Relaxed point defects in CuLiSe2Sr4F6 (P-4m2)

Each is one defect in a periodic cell, named by the atoms that it adds and removes. Nearby atoms may have rearranged, and its site needn't be the most stable one. Unless it was free, the lattice is the bulk crystal's, which may come from another functional.

Se in place of one Sr atom (Cu8F48Li8Se17Sr31, charge -3, atomic moments summing to 0.8 μB), relaxed in r2SCAN:
112
Lattice="8.1682 8.1682 0 -8.1682 8.1682 0 0 0 14.6677" pbc="T T T"
Li 1.992 6.149 0.098
Li -1.999 6.153 0.101
Cu -4.011 8.147 0.111
Cu 4.005 8.145 0.115
Cu 0 8.169 0.06
Li -2.02 10.209 0.062
Li 2.019 10.21 0.062
Cu -4.012 12.269 0.11
Cu -0.001 12.251 0.06
Cu 4.006 12.273 0.114
Li -2 14.265 0.102
Li 1.995 14.27 0.1
Se -0.002 2.041 1.295
Se -4.088 6.126 1.61
Se 4.077 6.119 1.607
Se -0.003 6.247 1.637
Se -4.036 10.208 1.576
Se -0.001 10.209 1.578
Se 4.034 10.208 1.576
Se -0.003 14.172 1.635
Sr -2.03 4.097 2.978
Sr 2.028 4.096 2.979
Sr -6.141 8.155 2.979
Sr 6.139 8.154 2.978
Sr -2.019 8.177 3.094
Sr 2.017 8.177 3.094
Sr -2.021 12.241 3.094
Sr 2.018 12.242 3.095
F -0.001 4.102 4.387
F -6.122 10.21 4.364
F 6.122 10.21 4.362
F -0.001 16.319 4.389
F -4.07 4.079 4.471
F 4.068 4.078 4.471
F -6.132 6.133 4.504
F -2.037 6.119 4.504
F 2.035 6.118 4.504
F 6.13 6.133 4.503
F -4.099 8.174 4.47
F 4.098 8.172 4.469
F -2.032 10.21 4.545
F 2.03 10.21 4.545
F -0.001 8.192 4.561
F -0.001 12.228 4.561
Sr 0.001 2.043 5.802
Sr -4.084 6.127 5.903
Sr -0.001 6.115 5.935
Sr 4.083 6.125 5.903
Sr -4.11 10.21 5.924
Sr 4.11 10.21 5.923
Sr -0.001 14.305 5.935
Sr -0.001 10.21 5.991
F 0 0.03 7.219
F -1.981 2.043 7.17
F 1.982 2.043 7.174
F 0 4.056 7.219
F -4.103 4.103 7.334
F 4.102 4.102 7.336
F 4.066 8.149 7.334
F -4.066 8.15 7.335
F -2.055 6.143 7.361
F 2.055 6.144 7.36
F 0.001 8.162 7.413
F -2.05 10.21 7.397
F 2.05 10.21 7.398
F 0.001 12.257 7.414
F -2.055 14.277 7.359
F 2.055 14.276 7.359
Sr -2.04 4.075 8.808
Sr 2.039 4.076 8.807
Sr -6.128 8.176 8.808
Sr 6.127 8.177 8.809
Sr -2.072 8.158 8.867
Sr 2.073 8.159 8.868
Sr -2.071 12.262 8.867
Sr 2.073 12.261 8.869
F -5.239 10.21 9.578
F 5.21 10.21 9.555
F -0.001 4.656 9.831
F -0.001 15.759 9.827
F -4.121 4.191 10.305
F 4.122 4.188 10.302
F -6.069 6.091 10.29
F 6.068 6.09 10.29
F -2.099 6.161 10.29
F 2.098 6.16 10.29
F -4.045 8.064 10.304
F 4.047 8.061 10.307
F 0 8.181 10.283
F -2.028 10.21 10.281
F 2.029 10.21 10.283
F 0 12.239 10.285
Se -0.022 2.037 11.434
Sr -4.16 10.209 11.628
Sr 4.166 10.21 11.626
Sr -4.083 6.127 11.721
Sr -0.002 6.088 11.662
Sr 4.082 6.123 11.722
Sr 0.001 10.208 11.707
Sr -0.001 14.331 11.661
Se -2.22 4.19 13.282
Se 2.212 4.186 13.278
Se -5.954 8.066 13.278
Se 5.945 8.062 13.283
Se -2.024 8.186 13.266
Se 2.023 8.187 13.266
Se -2.023 12.232 13.266
Se 2.021 12.234 13.267
Cu -0.004 0.814 13.522
Cu -0.004 3.264 13.518
Li -6.02 10.21 14.632
Li 6.016 10.21 14.632

Li in place of one F atom (Cu8F47Li9Se16Sr32, charge +2), loosely relaxed in r2SCAN:
112
Lattice="8.1682 8.1682 0 -8.1682 8.1682 0 0 0 14.6677" pbc="T T T"
Cu 0.013 4.08 0.004
Cu 0.013 12.255 0.004
Se -4.074 6.125 1.44
Se -4.073 10.21 1.439
Se -0.011 2.013 1.537
Se 0.009 6.122 1.477
Se 4.075 6.087 1.47
Se 0.009 10.214 1.477
Se 4.074 10.248 1.47
Se -0.011 14.321 1.536
Sr 5.967 8.167 2.755
Sr -2.037 4.163 2.928
Sr -5.995 8.168 2.882
Sr -2.038 12.173 2.93
Sr 2.024 4.06 2.992
Sr -2.016 8.167 2.998
Sr 2.009 8.167 3.004
Sr 2.026 12.276 2.993
F -4.037 4.093 4.397
F -0.069 4.089 4.419
F -2.044 6.138 4.436
F 2.017 6.07 4.439
F -4.069 8.168 4.406
F 0.007 8.167 4.434
F 4.015 8.167 4.394
F -2.044 10.197 4.436
F 2.018 10.264 4.438
F -4.039 12.24 4.397
F -0.068 12.245 4.419
F -6.197 6.228 4.454
F -6.197 10.107 4.456
F 6.274 6.686 4.696
F 6.276 9.644 4.699
Sr 4.035 6.05 5.845
Sr 4.036 10.284 5.846
Sr -4.077 6.151 5.875
Sr -0.01 6.165 5.884
Li 6.104 8.165 5.908
Sr -4.077 10.183 5.875
Sr -0.009 10.17 5.884
Sr 0.058 2.248 5.971
Sr 0.059 14.086 5.97
F 7.8 8.167 6.813
F 4.434 8.167 7.085
F -4.106 4.114 7.318
F -2.051 6.131 7.326
F 2.101 6.177 7.332
F -4.071 8.167 7.331
F 0.013 8.168 7.343
F -2.051 10.204 7.326
F 2.101 10.158 7.332
F -4.106 12.221 7.318
F -2.025 2.099 7.354
F 0.043 4.18 7.381
F -6.153 6.165 7.378
F -6.153 10.17 7.378
F 0.043 12.155 7.381
F -2.025 14.237 7.352
Sr -2.046 4.111 8.814
Sr 2.073 4.103 8.833
Sr -6.03 8.167 8.844
Sr -2.021 8.167 8.799
Sr 2.045 8.168 8.801
Sr -2.045 12.225 8.814
Sr 2.074 12.233 8.833
Sr 6.143 8.168 8.877
F -8.121 8.168 10.139
F -2.025 2.04 10.242
F 0.013 4.08 10.239
F -6.092 6.122 10.238
F -2.03 6.134 10.234
F 2.062 6.134 10.23
F 0.029 8.167 10.225
F 4.094 8.168 10.188
F -6.093 10.213 10.238
F -2.03 10.202 10.233
F 2.062 10.202 10.231
F 0.013 12.255 10.239
F -2.025 14.295 10.241
F -4.065 4.079 10.255
F -4.056 8.168 10.253
F -4.064 12.256 10.255
Sr 0.026 2.047 11.651
Sr -4.058 6.124 11.678
Sr 0.014 6.129 11.651
Sr 4.094 6.126 11.665
Sr -4.058 10.212 11.678
Sr 0.014 10.206 11.651
Sr 4.094 10.209 11.666
Sr 0.026 14.289 11.65
Se -2.013 4.077 13.213
Se 2.039 4.076 13.222
Se -6.135 8.168 13.217
Se -2.018 8.167 13.196
Se 2.06 8.168 13.202
Se 6.138 8.168 13.221
Se -2.013 12.259 13.212
Se 2.039 12.259 13.221
Cu -4.073 4.088 14.619
Li -2.015 6.136 14.645
Cu -4.062 8.168 14.621
Cu 4.069 8.167 14.643
Li -2.015 10.199 14.644
Cu -4.073 12.247 14.619
Li 2.023 2.042 14.664
Li -2.028 2.057 14.658
Li 2.037 6.124 14.659
Cu -8.159 8.167 14.663
Cu 0.014 8.168 14.65
Li 2.037 10.211 14.659
Li -2.028 14.279 14.658
Li 2.023 14.293 14.664

Li in place of one F atom (Cu8F47Li9Se16Sr32, charge +1, atomic moments summing to 0.2 μB), loosely relaxed in r2SCAN:
112
Lattice="8.1682 8.1682 0 -8.1682 8.1682 0 0 0 14.6677" pbc="T T T"
Cu -8.154 8.167 0.004
Li 2.036 14.294 -0.001
Se -4.076 6.129 1.449
Se -4.076 10.207 1.449
Se -0.005 2.044 1.498
Se 0.009 6.131 1.45
Se 4.1 6.109 1.473
Se 0.009 10.204 1.451
Se 4.1 10.226 1.474
Se -0.005 14.29 1.498
Sr 6.069 8.167 2.83
Sr -2.032 4.153 2.925
Sr -2.032 12.183 2.925
Sr 2.052 4.088 2.969
Sr -6.064 8.168 2.996
Sr -2.042 8.168 2.989
Sr 2.025 8.167 2.999
Sr 2.052 12.248 2.969
F 2.093 2.11 4.435
F -4 4.065 4.393
F -0.063 4.08 4.395
F -2.037 6.139 4.426
F 2.012 6.079 4.433
F -4.067 8.168 4.436
F 0.002 8.167 4.423
F 3.99 8.167 4.412
F -2.037 10.196 4.426
F 2.013 10.255 4.432
F -4 12.27 4.393
F -0.062 12.255 4.395
F 2.091 14.227 4.434
F 6.165 6.62 4.735
F 6.164 9.711 4.737
Sr 0.086 2.143 5.88
Sr -4.062 6.136 5.875
Sr -0.01 6.141 5.872
Sr 4.02 6.052 5.86
Li 6.112 8.166 5.923
Sr -4.061 10.199 5.875
Sr -0.01 10.194 5.872
Sr 4.021 10.283 5.86
Sr 0.086 14.191 5.88
F 7.75 8.167 6.998
F 4.421 8.167 7.104
F -4.11 4.114 7.329
F 0.043 4.13 7.342
F -2.035 6.125 7.333
F 2.076 6.173 7.346
F -4.062 8.167 7.341
F 0.008 8.168 7.336
F -2.035 10.21 7.333
F 2.076 10.162 7.346
F -4.11 12.221 7.329
F 0.043 12.205 7.342
F -2.043 2.097 7.371
F -6.143 6.172 7.366
F -6.143 10.163 7.366
F -2.043 14.238 7.37
Sr -2.035 4.094 8.801
Sr 2.055 4.087 8.816
Sr -6.061 8.167 8.825
Sr -2.025 8.167 8.799
Sr 2.033 8.168 8.808
Sr -2.035 12.241 8.801
Sr 2.055 12.248 8.817
Sr 6.131 8.167 8.902
F -4.072 4.081 10.243
F 0.01 4.08 10.241
F -6.105 6.125 10.236
F -2.03 6.132 10.233
F 2.053 6.128 10.23
F -8.126 8.167 10.179
F -4.07 8.167 10.245
F 0.023 8.167 10.234
F 4.072 8.167 10.209
F -6.105 10.21 10.236
F -2.03 10.203 10.232
F 2.053 10.207 10.23
F -4.071 12.254 10.243
F 0.01 12.255 10.241
F -2.03 2.045 10.262
F -2.03 14.289 10.261
Sr 0.023 2.048 11.662
Sr -4.065 6.123 11.667
Sr 0.01 6.124 11.657
Sr 4.089 6.116 11.668
Sr -4.065 10.212 11.666
Sr 0.01 10.211 11.658
Sr 4.089 10.219 11.669
Sr 0.023 14.287 11.662
Se -2.025 4.086 13.197
Se 2.051 4.082 13.196
Se -6.134 8.166 13.199
Se -2.03 8.168 13.183
Se 2.067 8.168 13.199
Se 6.146 8.168 13.205
Se -2.025 12.248 13.195
Se 2.051 12.253 13.196
Cu -4.072 4.09 14.646
Li -2.031 6.136 14.646
Cu -4.074 8.168 14.635
Cu 0.009 8.168 14.636
Li -2.031 10.199 14.646
Cu -4.072 12.245 14.645
Li -2.025 14.278 14.65
Li 2.036 2.04 14.666
Li -2.025 2.056 14.651
Cu 0.013 4.072 14.66
Li 2.054 6.124 14.659
Cu 4.089 8.167 14.657
Li 2.054 10.212 14.66
Cu 0.013 12.263 14.659

Li in place of one Se atom (Cu8F48Li9Se15Sr32, charge +1), relaxed in r2SCAN:
112
Lattice="8.1682 8.1682 0 -8.1682 8.1682 0 0 0 14.6677" pbc="T T T"
Cu -0.002 8.152 0.01
Li -2.069 10.211 0.005
Li 2.068 10.21 0.005
Cu -0.001 12.268 0.012
Cu -0.001 0.115 0.111
Cu -0.002 3.984 0.095
Se -4.086 6.127 1.462
Se -0.001 6.082 1.467
Se 4.083 6.128 1.462
Se -4.142 10.212 1.484
Se 0.001 10.209 1.451
Se 4.141 10.212 1.485
Se 0 14.339 1.468
Li -0.006 2.054 1.939
Sr -2.15 4.211 3.029
Sr 2.148 4.211 3.029
Sr -6.023 8.043 3.028
Sr 6.024 8.043 3.028
Sr -2.037 8.187 3.019
Sr 2.035 8.187 3.02
Sr -2.033 12.235 3.02
Sr 2.033 12.235 3.021
F 0.001 0.03 4.311
F -1.971 2.042 4.275
F 1.973 2.042 4.279
F -0.001 4.048 4.301
F -0.001 8.171 4.426
F -2.046 10.21 4.444
F 2.047 10.21 4.443
F 0 12.25 4.429
F -2.056 6.159 4.477
F 2.055 6.159 4.477
F -4.068 8.158 4.467
F 4.068 8.158 4.466
F -4.066 12.263 4.467
F 4.066 12.263 4.467
F -2.055 14.262 4.478
F 2.055 14.263 4.477
Sr 0 2.042 5.85
Sr -4.085 6.126 5.943
Sr 0 6.129 5.881
Sr 4.084 6.126 5.943
Sr -4.092 10.21 5.877
Sr 0.001 10.21 5.891
Sr 4.091 10.211 5.877
Sr 0 14.292 5.884
F 0 0.01 7.29
F -2.031 2.043 7.28
F 2.03 2.043 7.281
F 0 4.075 7.287
F -2.032 6.124 7.344
F 2.031 6.124 7.344
F -4.09 8.18 7.344
F 0 8.165 7.329
F 4.09 8.18 7.343
F -2.052 10.211 7.325
F 2.053 10.21 7.324
F -4.09 12.241 7.344
F 4.09 12.242 7.344
F 0 12.254 7.331
F -2.032 14.297 7.345
F 2.032 14.297 7.345
Sr -2.038 4.079 8.784
Sr 2.037 4.08 8.784
Sr -6.132 8.173 8.784
Sr -2.044 8.171 8.793
Sr 2.044 8.172 8.793
Sr 6.131 8.174 8.784
Sr 2.044 12.25 8.794
Sr -2.044 12.25 8.795
F 0 0.002 10.223
F -2.037 2.042 10.212
F 2.036 2.042 10.212
F -4.078 4.083 10.235
F -0.001 4.083 10.222
F 4.077 4.083 10.234
F -6.128 6.131 10.22
F -2.042 6.123 10.22
F 2.041 6.123 10.22
F 6.127 6.131 10.22
F -4.091 8.17 10.234
F 0 8.175 10.233
F 4.09 8.17 10.234
F -2.042 10.21 10.225
F 2.041 10.211 10.225
F 0 12.247 10.234
Sr -4.086 6.126 11.639
Sr -0.001 6.132 11.635
Sr 4.084 6.127 11.637
Sr -4.089 10.211 11.642
Sr 4.087 10.21 11.642
Sr 0 14.29 11.637
Sr -0.001 2.042 11.657
Sr -0.001 10.212 11.658
Se -2.013 4.082 13.219
Se 2.01 4.083 13.22
Se -6.16 8.17 13.221
Se -2.047 8.166 13.223
Se 2.043 8.166 13.221
Se 6.158 8.17 13.219
Se -2.046 12.256 13.223
Se 2.045 12.254 13.223
Li -2.028 2.042 14.624
Li 2.024 2.042 14.626
Cu -4.096 8.185 14.643
Cu 4.094 8.184 14.641
Cu -4.094 12.239 14.643
Cu 4.092 12.237 14.644
Li -2.039 6.123 14.659
Li 2.037 6.123 14.659
Li 6.13 6.132 14.66
Li 2.036 14.299 14.659

Li in place of one Se atom (Cu8F48Li9Se15Sr32, charge +3), loosely relaxed in r2SCAN:
112
Lattice="8.1682 8.1682 0 -8.1682 8.1682 0 0 0 14.6677" pbc="T T T"
Li -2.053 10.21 0.031
Li 2.053 10.211 0.033
Cu 0.001 12.245 -0.001
Li -2.081 6.181 0.066
Li 2.082 6.178 0.063
Cu -4.026 8.126 0.053
Cu 4.02 8.123 0.062
Cu -4.025 12.289 0.056
Cu 4.02 12.303 0.058
Li -2.079 14.245 0.064
Li 2.082 14.244 0.062
Se -4.085 6.125 1.526
Se 4.082 6.125 1.526
Se 0 10.213 1.482
Se 0.002 6.151 1.575
Se -4.088 10.21 1.584
Se 4.083 10.211 1.593
Se 0.001 14.283 1.564
Sr -2.12 4.171 3.109
Sr 2.12 4.165 3.107
Sr -6.045 8.086 3.11
Sr 6.046 8.086 3.109
Sr -2.036 8.19 3.097
Sr 2.032 8.196 3.099
Sr -2.029 12.232 3.096
Sr 2.028 12.23 3.1
F 0 0.029 4.343
F 0 4.056 4.344
F -2.006 2.043 4.357
F 2.006 2.043 4.358
F -4.095 4.095 4.49
F 4.095 4.095 4.49
F -2.05 6.142 4.499
F 2.05 6.142 4.497
F -4.074 8.159 4.493
F -0.002 8.172 4.469
F 4.073 8.158 4.492
F -2.038 10.211 4.491
F 2.038 10.212 4.493
F -0.002 12.251 4.469
F -2.05 14.28 4.498
F 2.049 14.28 4.497
Sr 0 2.041 5.873
Sr -0.001 6.129 5.912
Sr -4.085 10.211 5.912
Sr 0.002 10.212 5.943
Sr 4.083 10.211 5.913
Sr 0 14.292 5.912
Sr -4.085 6.125 5.951
Sr 4.086 6.126 5.952
F 0 0.009 7.304
F -2.032 2.042 7.307
F 2.033 2.042 7.308
F 0.001 4.076 7.304
F -2.037 6.132 7.36
F 2.036 6.132 7.359
F -4.078 8.173 7.361
F -0.001 8.158 7.359
F 4.08 8.173 7.361
F -2.053 10.211 7.363
F 2.053 10.21 7.363
F -4.078 12.247 7.362
F 4.08 12.247 7.361
F -0.001 12.264 7.36
F -2.036 14.288 7.36
F 2.037 14.288 7.359
Sr -2.051 4.096 8.744
Sr 2.053 4.097 8.745
Sr -6.116 8.153 8.743
Sr 6.118 8.155 8.744
Sr -2.036 8.171 8.792
Sr 2.037 8.171 8.789
Sr -2.036 12.251 8.793
Sr 2.037 12.25 8.789
F 0.001 4.113 10.193
F -6.093 10.21 10.184
F -2.03 10.21 10.238
F 2.031 10.21 10.237
F 6.098 10.21 10.185
F 0.001 16.307 10.194
F -4.068 4.092 10.26
F 4.069 4.092 10.262
F -6.116 6.14 10.253
F -2.048 6.11 10.253
F 2.05 6.111 10.252
F 6.118 6.143 10.255
F -4.098 8.16 10.259
F 0.001 8.178 10.255
F 4.1 8.159 10.258
F 0.001 12.24 10.255
Sr 0.003 2.043 11.397
Sr -4.082 6.127 11.637
Sr 4.082 6.127 11.636
Sr 0.002 6.158 11.596
Sr -4.042 10.209 11.584
Sr 4.043 10.208 11.577
Sr 0.001 14.258 11.591
Sr 0.001 10.209 11.655
Se -2.066 8.159 13.229
Se 2.069 8.161 13.231
Se -2.066 12.263 13.23
Se 2.069 12.261 13.229
Se -1.961 4.006 13.339
Se 1.961 4.005 13.334
Se -6.202 8.239 13.324
Se 6.214 8.246 13.338
Li -0.05 2.063 14.273
Cu 0.004 4.589 14.545
Li -5.578 10.205 14.506
Li 5.524 10.21 14.485
Cu 0.01 15.852 14.54
Cu 0.001 8.176 14.666

Li in place of one Se atom (Cu8F48Li9Se15Sr32, charge -1), relaxed in r2SCAN:
112
Lattice="8.1682 8.1682 0 -8.1682 8.1682 0 0 0 14.6677" pbc="T T T"
Li -1.866 2.042 0.005
Li 1.863 2.044 0.006
Li -2.068 10.211 0.003
Li 2.066 10.21 0.005
Cu 0.007 0.114 0.434
Cu -0.012 3.971 0.439
Se -4.086 6.128 1.439
Se 4.082 6.127 1.439
Se 0 6.331 1.523
Se -4.154 10.211 1.457
Se -0.003 10.21 1.478
Se 4.154 10.21 1.456
Se 0 14.09 1.525
Li -0.003 2.042 1.786
Sr -2.046 4.214 2.981
Sr 2.041 4.213 2.98
Sr -6.121 8.04 2.982
Sr 6.121 8.039 2.982
Sr -2.047 8.201 3.009
Sr 2.046 8.203 3.008
Sr -2.046 12.22 3.009
Sr 2.046 12.218 3.008
F -1.959 2.042 4.307
F 1.959 2.043 4.308
F -4.068 4.089 4.446
F -0.001 4.11 4.435
F 4.065 4.089 4.444
F -4.101 8.163 4.448
F 4.1 8.164 4.446
F 0 16.312 4.435
F -2.049 6.182 4.478
F 2.047 6.181 4.477
F 0 8.199 4.468
F -2.056 10.21 4.463
F 2.055 10.21 4.463
F 0 12.222 4.47
F -2.048 14.239 4.478
F 2.048 14.239 4.478
Sr -4.119 10.211 5.843
Sr 4.119 10.211 5.844
Sr -0.001 2.043 5.854
Sr -4.084 6.126 5.896
Sr -0.001 6.146 5.884
Sr 4.084 6.127 5.895
Sr 0 10.21 5.898
Sr -0.001 14.275 5.885
F 0 0.002 7.321
F -2.032 2.043 7.294
F 2.031 2.043 7.293
F -4.073 4.076 7.326
F 0 4.084 7.321
F 4.072 4.076 7.325
F -2.042 6.129 7.34
F 2.041 6.129 7.339
F -4.096 8.177 7.326
F 4.095 8.177 7.326
F -2.067 10.21 7.319
F 2.066 10.21 7.318
F -2.041 14.293 7.34
F 2.041 14.293 7.34
F 0 8.174 7.352
F 0 12.246 7.352
Sr -2.036 4.081 8.791
Sr 2.035 4.081 8.791
Sr -6.134 8.173 8.792
Sr -2.049 8.177 8.791
Sr 2.048 8.177 8.791
Sr 6.133 8.173 8.791
Sr -2.049 12.245 8.79
Sr 2.049 12.244 8.79
F -0.001 0.008 10.222
F -2.028 2.043 10.206
F 2.027 2.043 10.205
F -0.001 4.079 10.221
F -2.039 6.132 10.199
F 2.039 6.133 10.198
F -4.086 8.173 10.209
F 0 8.171 10.226
F 4.086 8.174 10.209
F -2.049 10.211 10.214
F 2.049 10.211 10.213
F -4.086 12.249 10.209
F 4.086 12.249 10.21
F 0 12.251 10.225
F -2.039 14.289 10.198
F 2.039 14.289 10.198
Sr 0 2.044 11.71
Sr -4.085 6.127 11.653
Sr 0 6.117 11.655
Sr 4.083 6.127 11.652
Sr -4.113 10.211 11.664
Sr 0.001 10.211 11.651
Sr 4.111 10.211 11.665
Sr 0 14.305 11.654
Se -2.032 4.12 13.169
Se 2.034 4.118 13.165
Se -6.136 8.135 13.167
Se 6.133 8.135 13.165
Se -2.045 8.184 13.176
Se 2.043 8.184 13.175
Se -2.043 12.238 13.176
Se 2.044 12.237 13.176
Cu -4.055 4.069 14.62
Cu 4.054 4.07 14.619
Cu -4.115 8.186 14.62
Cu -0.001 8.222 14.624
Cu 4.113 8.184 14.619
Cu 0 12.199 14.625
Li -1.995 6.134 14.665
Li 1.993 6.132 14.662
Li -1.994 14.289 14.663
Li 1.993 14.288 14.663

Li in place of one Se atom (Cu8F48Li9Se15Sr32, charge -3, atomic moments summing to 0.7 μB), relaxed in r2SCAN:
112
Lattice="8.1682 8.1682 0 -8.1682 8.1682 0 0 0 14.6677" pbc="T T T"
Li -1.876 2.041 0.025
Li 1.871 2.046 0.025
Li -1.987 6.058 -0.001
Cu 0.002 0.152 0.361
Cu -0.012 3.936 0.365
Se -4.084 6.126 1.443
Se 4.084 6.128 1.442
Se -4.048 10.21 1.433
Se 4.047 10.21 1.435
Se -0.001 6.326 1.539
Se 0 10.211 1.476
Se 0 14.098 1.539
Li -0.001 2.043 1.648
Sr -2.006 4.083 2.981
Sr 2.004 4.083 2.98
Sr -6.164 8.171 2.98
Sr -2.047 8.183 2.98
Sr 2.046 8.182 2.98
Sr 6.164 8.17 2.98
Sr -2.047 12.239 2.98
Sr 2.046 12.24 2.98
F -4.071 8.173 4.442
F 4.071 8.172 4.441
F -4.072 12.249 4.441
F 4.07 12.249 4.442
F 0 4.139 4.511
F -2.042 6.163 4.466
F 2.041 6.162 4.465
F 0 8.199 4.468
F -6.085 10.211 4.518
F -2.04 10.211 4.458
F 2.04 10.21 4.457
F 6.085 10.21 4.516
F 0 12.223 4.468
F -2.041 14.259 4.465
F 2.041 14.26 4.465
F 0 16.283 4.511
Sr 0 2.043 5.834
Sr -4.084 6.127 5.85
Sr 4.084 6.126 5.849
Sr 0 6.144 5.87
Sr -4.083 10.211 5.87
Sr 0 10.211 5.866
Sr 4.082 10.21 5.87
Sr 0 14.278 5.869
F -2.043 2.043 7.347
F 2.042 2.043 7.348
F -4.083 4.087 7.321
F -0.001 4.09 7.349
F 4.083 4.087 7.321
F -6.125 6.127 7.331
F -2.044 6.127 7.331
F 2.043 6.126 7.331
F 6.125 6.127 7.33
F -4.086 8.167 7.321
F 0 8.179 7.338
F 4.085 8.166 7.32
F -2.035 10.211 7.329
F 2.035 10.211 7.328
F 0 12.243 7.338
F 0 16.332 7.349
Sr -2.031 4.072 8.806
Sr 2.03 4.072 8.806
Sr -6.138 8.181 8.806
Sr -2.039 8.17 8.781
Sr 2.037 8.17 8.781
Sr 6.137 8.181 8.806
Sr -2.038 12.252 8.781
Sr 2.038 12.252 8.781
F -0.001 0.011 10.241
F -2.033 2.043 10.216
F 2.032 2.043 10.217
F -0.001 4.074 10.241
F -2.026 6.14 10.176
F 2.025 6.14 10.176
F -4.062 8.175 10.162
F 0 8.166 10.214
F 4.06 8.175 10.161
F -2.029 10.211 10.196
F 2.028 10.211 10.195
F -4.061 12.247 10.161
F 4.06 12.247 10.161
F 0 12.256 10.214
F -2.026 14.282 10.176
F 2.026 14.282 10.176
Sr -4.085 6.127 11.631
Sr 4.083 6.126 11.63
Sr -0.001 6.105 11.671
Sr -4.093 10.211 11.659
Sr -0.001 10.211 11.66
Sr 4.091 10.211 11.659
Sr -0.001 14.317 11.671
Sr -0.001 2.043 11.82
Se -2.148 4.126 13.053
Se 2.147 4.126 13.053
Se -6.023 8.127 13.055
Se 6.019 8.128 13.052
Se -2.023 8.17 13.158
Se 2.021 8.169 13.158
Se -2.021 12.252 13.158
Se 2.021 12.252 13.158
Cu 4.078 4.077 14.622
Cu -4.091 8.176 14.623
Cu -0.001 8.203 14.63
Cu 4.089 8.177 14.622
Li -2.027 10.211 14.648
Li 2.027 10.21 14.648
Cu 0 12.219 14.631
Cu 4.09 12.244 14.623
Li 1.985 6.058 14.666
Li -6.182 6.193 14.666
Li 6.182 6.196 14.666

Li in place of one Se atom (Cu8F48Li9Se15Sr32, charge +2, atomic moments summing to 0.3 μB), relaxed in r2SCAN:
112
Lattice="8.1682 8.1682 0 -8.1682 8.1682 0 0 0 14.6677" pbc="T T T"
Li 2.076 6.172 0.048
Cu -4.038 8.144 0.045
Cu 4.033 8.135 0.049
Cu 0.002 8.186 -0.001
Li -2.042 10.21 0.022
Li 2.042 10.21 0.022
Cu 0.002 12.234 -0.001
Cu -4.037 12.276 0.046
Cu 4.033 12.286 0.049
Li -2.069 14.251 0.049
Li 2.075 14.251 0.047
Li -2.071 6.172 0.05
Se -4.083 6.129 1.518
Se 4.087 6.124 1.517
Se 0.002 6.175 1.549
Se 0 10.211 1.482
Se 0.002 14.248 1.546
Se -4.053 10.21 1.567
Se 4.042 10.21 1.577
Sr -2.08 4.132 3.061
Sr 2.078 4.131 3.06
Sr -6.089 8.123 3.061
Sr 6.087 8.122 3.061
Sr -2.036 8.185 3.081
Sr 2.034 8.183 3.083
Sr -2.033 12.237 3.08
Sr 2.032 12.239 3.083
F -0.001 0.015 4.381
F -2.017 2.043 4.385
F 2.016 2.043 4.387
F -0.001 4.071 4.382
F -4.082 4.091 4.466
F 4.081 4.091 4.465
F -6.124 6.125 4.477
F -2.045 6.13 4.476
F 2.045 6.129 4.477
F 6.123 6.123 4.476
F -4.087 8.163 4.467
F -0.001 8.174 4.467
F 4.087 8.162 4.468
F -2.037 10.211 4.487
F 2.036 10.211 4.489
F -0.002 12.248 4.468
Sr -0.001 2.042 5.876
Sr -4.084 6.127 5.92
Sr -0.001 6.13 5.902
Sr 4.084 6.127 5.921
Sr -4.086 10.211 5.899
Sr 0 10.211 5.933
Sr 4.087 10.211 5.899
Sr -0.001 14.293 5.902
F 0 0.005 7.316
F -2.037 2.042 7.317
F 2.037 2.043 7.316
F 0 4.08 7.316
F -2.04 6.13 7.353
F 2.04 6.13 7.352
F -4.081 8.171 7.353
F 0 8.161 7.358
F 4.081 8.171 7.353
F -2.053 10.211 7.359
F 2.052 10.211 7.358
F -4.081 12.251 7.353
F 0 12.261 7.358
F 4.081 12.251 7.353
F -2.04 14.291 7.353
F 2.04 14.291 7.352
Sr -2.048 4.092 8.759
Sr 2.049 4.093 8.759
Sr -6.12 8.16 8.759
Sr -2.039 8.171 8.791
Sr 2.039 8.171 8.789
Sr 6.121 8.161 8.758
Sr -2.039 12.251 8.791
Sr 2.039 12.251 8.789
F 0 4.104 10.212
F -6.118 6.136 10.247
F -2.048 6.115 10.249
F 2.05 6.117 10.248
F 6.12 6.138 10.249
F 0.001 8.175 10.249
F -6.105 10.21 10.2
F -2.037 10.21 10.236
F 2.037 10.211 10.233
F 6.108 10.21 10.203
F 0.001 12.247 10.248
F 0 16.316 10.212
F -4.072 4.092 10.256
F 4.073 4.091 10.257
F -4.095 8.161 10.256
F 4.096 8.161 10.255
Sr 0.004 2.042 11.481
Sr -4.084 6.127 11.649
Sr 4.085 6.126 11.649
Sr 0.002 6.152 11.615
Sr -4.057 10.21 11.612
Sr 4.056 10.21 11.604
Sr 0.002 14.268 11.616
Sr 0.001 10.212 11.652
Se -2.063 8.159 13.218
Se 2.068 8.161 13.216
Se -2.065 12.261 13.219
Se 2.07 12.259 13.216
Se -1.979 4.019 13.314
Se 1.989 4.025 13.304
Se -6.177 8.226 13.3
Se 6.187 8.233 13.311
Li -0.052 2.054 14.557
Cu 0.011 4.512 14.577
Li -5.712 10.208 14.611
Li 5.644 10.208 14.583
Cu 0.013 15.923 14.579
